Bi4STe2Se3 (Cm)

Bi4STe2Se3 was built from Bi4STe5 (Cm; itself a constructed crystal) by replacing 60% of the Te by Se in an ordered pattern.

Method
VASP relaxed the cell in HSE06+D3, with PBE PAW potentials (S, Se, Te_GW, Bi_d), a 450 eV cutoff, Gaussian smearing of 0.02 eV, 25% exact exchange screened at 0.2 1/Å, and energies, forces and stresses corrected to twice the k-points along each axis by r2SCAN's change. A copy was also relaxed with r2SCAN+D3(BJ) (VASP).

Computing times, on virtual CPUs of a shared Intel Xeon server
Method | k-points | One run
HSE06+D3 (VASP) | 4×2×4 | not given
r2SCAN+D3(BJ) (VASP) | 5×3×5 | not given
GLLB-SC (GPAW) | 5×3×5 | 4.8 min on 2 CPUs
TASK (GPAW) | 5×3×5 | 11 min on 4 CPUs
r2SCANh (VASP) | 3×2×3 | not given
One run is the wall time to compute the 10-atom cell from scratch, at fixed geometry with those k-points, plus any analysis of its bands, orbitals and charges, which differs between methods. Semilocal runs correct the energies, forces and stresses of HSE06+D3 (VASP) for a coarse k-mesh, and a single run's time leaves them out.

Spin-orbit coupling is left out of the properties listed below, though the crystal holds Bi and Te. The formation energy's elemental references include the S8 molecule. HSE06+D3 (VASP): In tests on layered crystals, this functional mostly had a layer's own lattice within 1%, but put the layers 2 to 3% too far apart. The HSE06+D3 k-mesh is coarse, which can put its gap about 0.05 eV off.

Properties
Property | Method and value
Band gap (eV) | HSE06+D3 gives 1.06, r2SCAN+D3(BJ) gives 0.79
Formation energy (eV/atom) | r2SCAN+D3(BJ) gives −0.363
Volume per atom (Å³) | HSE06+D3 gives 30.46, r2SCAN+D3(BJ) gives 30.44

In HSE06+D3 the gap is direct; the valence edge is mainly Se p and Te p; the conduction edge is mainly Bi p. The tight-binding model GFN1-xTB disagrees on the volume per atom, giving 26.40 Å³. Rev-vdW-DF2 in the program VASP disagrees on the band gap, giving 0.34 eV.

Stability
At 0 K, the machine-learned potential PET-MAD-S 1.6+D3(BJ) finds no imaginary vibration in a supercell of 80 atoms. Its HSE06+D3 energy of mixing from Bi4STe5 and Bi4SSe5 in the Cm structure is +12 meV/atom.

Structure
data_Bi4STe2Se3
_symmetry_space_group_name_H-M 'Cm'
_symmetry_Int_Tables_number 8
_cell_length_a 20.103
_cell_length_b 4.197
_cell_length_c 7.271
_cell_angle_alpha 90
_cell_angle_beta 96.8
_cell_angle_gamma 90
loop_
_atom_site_label
_atom_site_fract_x
_atom_site_fract_y
_atom_site_fract_z
S1 0.427 0 0.8169
Se1 0.0937 0 0.7081
Te1 0.2823 0 0.0975
Te2 0.596 0 0.2076
Se2 0.7756 0 0.6017
Se3 0.9225 0 0.3206
Bi1 0.994 0 0.9983
Bi2 0.1996 0 0.417
Bi3 0.4967 0 0.5183
Bi4 0.6941 0 0.8949